Relaxed structures: P-3m1 Co2AlSi2(11-20) on Fm-3m CaO(100)

3 cells of Co2AlSi2(11-20) on 8 of CaO(100), with [1-100] along [011]; the film is strained by +0.8% and −1.3% in the plane and +0.4% along its normal. The learned potential PET-MAD placed the film on the substrate, for up to three pairs of terminations. DFT then relaxed up to 6 Å on each side of the interface, with the rest of the substrate held and the rest of the film rigid, and the same atoms of each slab alone.

The interface (18 Al, 64 Ca, 36 Co, 64 O and 36 Si atoms), relaxed in r2SCAN+rVV10:
218
Lattice="6.7783 0 0 0 13.5567 0 0 0 43.2" pbc="T T F"
Ca 1.696 1.692 6.827
Ca 5.085 1.692 6.827
Ca 1.696 5.081 6.827
Ca 5.085 5.081 6.827
Ca 1.696 8.47 6.827
Ca 5.085 8.47 6.827
Ca 1.696 11.859 6.827
Ca 5.085 11.859 6.827
O -0.001 3.386 6.858
O 3.389 3.386 6.858
O -0.001 6.775 6.858
O 3.389 6.775 6.858
O -0.001 10.165 6.858
O 3.389 10.165 6.858
O -0.001 13.554 6.858
O 3.389 13.554 6.858
Ca 0.001 -0.001 9.193
Ca 3.39 -0.001 9.193
O 1.694 1.694 9.203
O 5.083 1.694 9.203
Ca 0.001 3.388 9.193
Ca 3.39 3.388 9.193
O 1.694 5.084 9.203
O 5.083 5.084 9.203
Ca 0.001 6.777 9.193
Ca 3.39 6.777 9.193
O 1.694 8.473 9.203
O 5.083 8.473 9.203
Ca 0.001 10.166 9.193
Ca 3.39 10.166 9.193
O 1.694 11.862 9.203
O 5.083 11.862 9.203
O 0 0 11.584
O 3.389 0 11.584
Ca 1.695 1.695 11.584
Ca 5.084 1.695 11.584
O 0 3.389 11.584
O 3.389 3.389 11.584
Ca 1.695 5.084 11.584
Ca 5.084 5.084 11.584
O 0 6.778 11.584
O 3.389 6.778 11.584
Ca 1.695 8.473 11.584
Ca 5.084 8.473 11.584
O 0 10.167 11.584
O 3.389 10.167 11.584
Ca 1.695 11.862 11.584
Ca 5.084 11.862 11.584
Ca 0 0 13.981
Ca 3.389 0 13.981
O 1.695 1.695 13.981
O 5.084 1.695 13.981
Ca 0 3.389 13.981
Ca 3.389 3.389 13.981
O 1.695 5.084 13.981
O 5.084 5.084 13.981
Ca 0 6.778 13.981
Ca 3.389 6.778 13.981
O 1.695 8.473 13.981
O 5.084 8.473 13.981
Ca 0 10.167 13.981
Ca 3.389 10.167 13.981
O 1.695 11.862 13.981
O 5.084 11.862 13.981
O 0 0 16.377
O 3.389 0 16.377
Ca 1.695 1.695 16.377
Ca 5.084 1.695 16.377
O 0 3.389 16.377
O 3.389 3.389 16.377
Ca 1.695 5.084 16.377
Ca 5.084 5.084 16.377
O 0 6.778 16.377
O 3.389 6.778 16.377
Ca 1.695 8.473 16.377
Ca 5.084 8.473 16.377
O 0 10.167 16.377
O 3.389 10.167 16.377
Ca 1.695 11.862 16.377
Ca 5.084 11.862 16.377
Ca 0 0 18.774
Ca 3.389 0 18.774
O 1.695 1.695 18.774
O 5.084 1.695 18.774
Ca 0 3.389 18.774
Ca 3.389 3.389 18.774
O 1.695 5.084 18.774
O 5.084 5.084 18.774
Ca 0 6.778 18.774
Ca 3.389 6.778 18.774
O 1.695 8.473 18.774
O 5.084 8.473 18.774
Ca 0 10.167 18.774
Ca 3.389 10.167 18.774
O 1.695 11.862 18.774
O 5.084 11.862 18.774
Ca 1.692 1.708 21.131
O 0.002 3.392 21.122
O 3.387 3.387 21.122
Ca 1.697 5.071 21.131
Ca 5.08 8.458 21.136
Ca 5.088 11.877 21.136
Ca 5.089 1.705 21.16
Ca 5.079 5.074 21.16
O 3.409 6.822 21.172
O 6.753 6.82 21.175
Ca 1.695 8.465 21.185
Ca 1.694 11.871 21.185
O 3.414 13.515 21.174
O 6.758 13.513 21.172
O 3.455 10.168 21.25
O 6.713 10.167 21.251
O 1.698 1.703 23.371
O 5.095 1.683 23.421
O 1.691 5.077 23.371
O 5.072 5.096 23.421
O 1.677 8.492 23.432
O 1.712 11.844 23.432
Ca 0.014 3.396 23.55
Ca 3.375 3.383 23.55
Ca 0.067 0.109 23.621
Ca 3.335 0.108 23.584
Ca 0.054 6.671 23.585
Ca 3.322 6.67 23.62
Ca 0.107 10.162 23.679
Ca 3.283 10.174 23.678
O 5.063 8.407 24.137
O 5.104 11.93 24.137
Al 5.062 8.156 25.945
Al 5.103 12.183 25.945
Al 5.082 3.393 26.441
Si 0.623 1.796 26.584
Co 2.806 2.72 26.584
Co 0.579 4.066 26.584
Si 2.762 4.99 26.584
Co 2.83 7.221 26.617
Co 0.58 8.605 26.587
Co 2.806 11.738 26.586
Co 0.555 13.121 26.618
Si 2.759 0.474 26.65
Si 0.626 6.312 26.651
Si 2.748 9.506 26.68
Si 0.638 10.836 26.68
Si 6.204 0.445 28.432
Si 3.971 1.828 28.441
Si 6.192 4.958 28.442
Si 3.959 6.341 28.432
Co 6.159 7.194 28.42
Co 4.005 8.636 28.429
Si 6.204 9.477 28.445
Si 3.959 10.866 28.445
Co 6.158 11.707 28.429
Co 4.004 13.149 28.42
Co 6.186 2.664 28.502
Al 1.692 3.393 28.501
Co 3.977 4.122 28.502
Al 1.685 7.907 28.516
Al 1.701 12.435 28.516
Si 2.845 0.446 30.403
Si 0.552 1.812 30.414
Co 2.823 2.661 30.412
Al 5.082 3.392 30.43
Co 0.562 4.125 30.412
Si 2.833 4.974 30.413
Si 0.54 6.34 30.404
Co 2.822 7.196 30.414
Al 5.082 7.907 30.408
Co 0.558 8.639 30.412
Si 2.846 9.489 30.407
Si 0.54 10.855 30.407
Co 2.826 11.704 30.413
Al 5.082 12.434 30.408
Co 0.562 13.148 30.413
Si 6.223 0.448 32.374
Si 3.939 1.819 32.377
Co 6.211 2.669 32.354
Al 1.692 3.396 32.358
Co 3.953 4.117 32.352
Si 6.223 4.967 32.374
Si 3.939 6.338 32.377
Co 6.211 7.188 32.354
Al 1.692 7.915 32.358
Co 3.953 8.636 32.352
Si 6.223 9.486 32.374
Si 3.939 10.857 32.377
Co 6.211 11.707 32.354
Al 1.692 12.434 32.358
Co 3.953 13.155 32.352
Co 2.803 2.663 34.285
Al 5.08 3.397 34.284
Co 0.581 4.127 34.285
Co 2.803 7.182 34.285
Al 5.08 7.916 34.284
Co 0.581 8.645 34.285
Co 2.803 11.701 34.285
Al 5.08 12.434 34.284
Co 0.581 13.164 34.285
Si 2.816 0.435 34.359
Si 0.564 1.836 34.36
Si 2.816 4.954 34.359
Si 0.564 6.355 34.36
Si 2.816 9.473 34.359
Si 0.564 10.874 34.36
Si 6.149 0.472 36.192
Si 4.015 1.805 36.191
Co 6.201 2.712 36.198
Co 3.966 4.082 36.199
Si 6.149 4.991 36.192
Si 4.015 6.324 36.191
Co 6.201 7.231 36.198
Co 3.966 8.6 36.199
Si 6.149 9.51 36.192
Si 4.015 10.843 36.191
Co 6.201 11.75 36.198
Co 3.966 13.119 36.199
Al 1.691 3.395 36.389
Al 1.691 7.914 36.389
Al 1.691 12.433 36.389

The strained slab of P-3m1 Co2AlSi2(11-20) alone (18 Al, 36 Co and 36 Si atoms), relaxed in r2SCAN+rVV10:
90
Lattice="6.7783 0 0 0 13.5567 0 0 0 23.04" pbc="T T F"
Al 5.082 3.392 6.521
Al 5.082 7.911 6.521
Al 5.082 12.43 6.521
Si 2.77 0.469 6.705
Si 0.615 1.798 6.705
Co 2.806 2.71 6.695
Co 0.579 4.076 6.695
Si 2.77 4.988 6.705
Si 0.615 6.316 6.705
Co 2.806 7.229 6.695
Co 0.579 8.595 6.695
Si 2.771 9.507 6.705
Si 0.615 10.835 6.705
Co 2.806 11.748 6.695
Co 0.579 13.113 6.695
Si 6.208 0.436 8.549
Si 3.954 1.83 8.549
Si 6.208 4.955 8.549
Si 3.954 6.349 8.549
Si 6.208 9.473 8.549
Si 3.954 10.868 8.549
Co 6.186 2.661 8.617
Al 1.692 3.393 8.616
Co 3.978 4.124 8.617
Co 6.186 7.18 8.617
Al 1.693 7.911 8.616
Co 3.978 8.643 8.617
Co 6.186 11.699 8.617
Al 1.692 12.431 8.616
Co 3.978 13.162 8.617
Si 2.831 0.455 10.539
Si 0.554 1.81 10.538
Co 2.824 2.672 10.546
Al 5.082 3.391 10.55
Co 0.561 4.112 10.546
Si 2.831 4.974 10.539
Si 0.554 6.329 10.538
Co 2.824 7.191 10.546
Al 5.082 7.91 10.55
Co 0.561 8.631 10.546
Si 2.831 9.493 10.539
Si 0.554 10.848 10.538
Co 2.824 11.709 10.546
Al 5.082 12.43 10.55
Co 0.561 13.15 10.546
Si 6.223 0.446 12.506
Si 3.939 1.817 12.508
Co 6.211 2.667 12.485
Al 1.692 3.393 12.489
Co 3.953 4.115 12.484
Si 6.223 4.965 12.506
Si 3.939 6.336 12.508
Co 6.211 7.186 12.485
Al 1.692 7.912 12.489
Co 3.953 8.634 12.484
Si 6.223 9.483 12.506
Si 3.939 10.854 12.508
Co 6.211 11.705 12.485
Al 1.692 12.431 12.489
Co 3.953 13.153 12.484
Co 2.803 2.661 14.416
Al 5.08 3.394 14.416
Co 0.581 4.124 14.417
Co 2.803 7.18 14.416
Al 5.08 7.913 14.416
Co 0.581 8.643 14.417
Co 2.803 11.699 14.416
Al 5.08 12.432 14.416
Co 0.581 13.162 14.417
Si 2.816 0.432 14.491
Si 0.564 1.834 14.492
Si 2.816 4.951 14.491
Si 0.564 6.353 14.492
Si 2.816 9.47 14.491
Si 0.564 10.871 14.492
Si 6.149 0.47 16.324
Si 4.015 1.802 16.322
Co 6.201 2.71 16.33
Co 3.966 4.079 16.33
Si 6.149 4.989 16.324
Si 4.015 6.321 16.322
Co 6.201 7.229 16.33
Co 3.966 8.598 16.33
Si 6.149 9.508 16.324
Si 4.015 10.84 16.322
Co 6.201 11.748 16.33
Co 3.966 13.117 16.33
Al 1.691 3.393 16.521
Al 1.691 7.912 16.521
Al 1.691 12.431 16.521
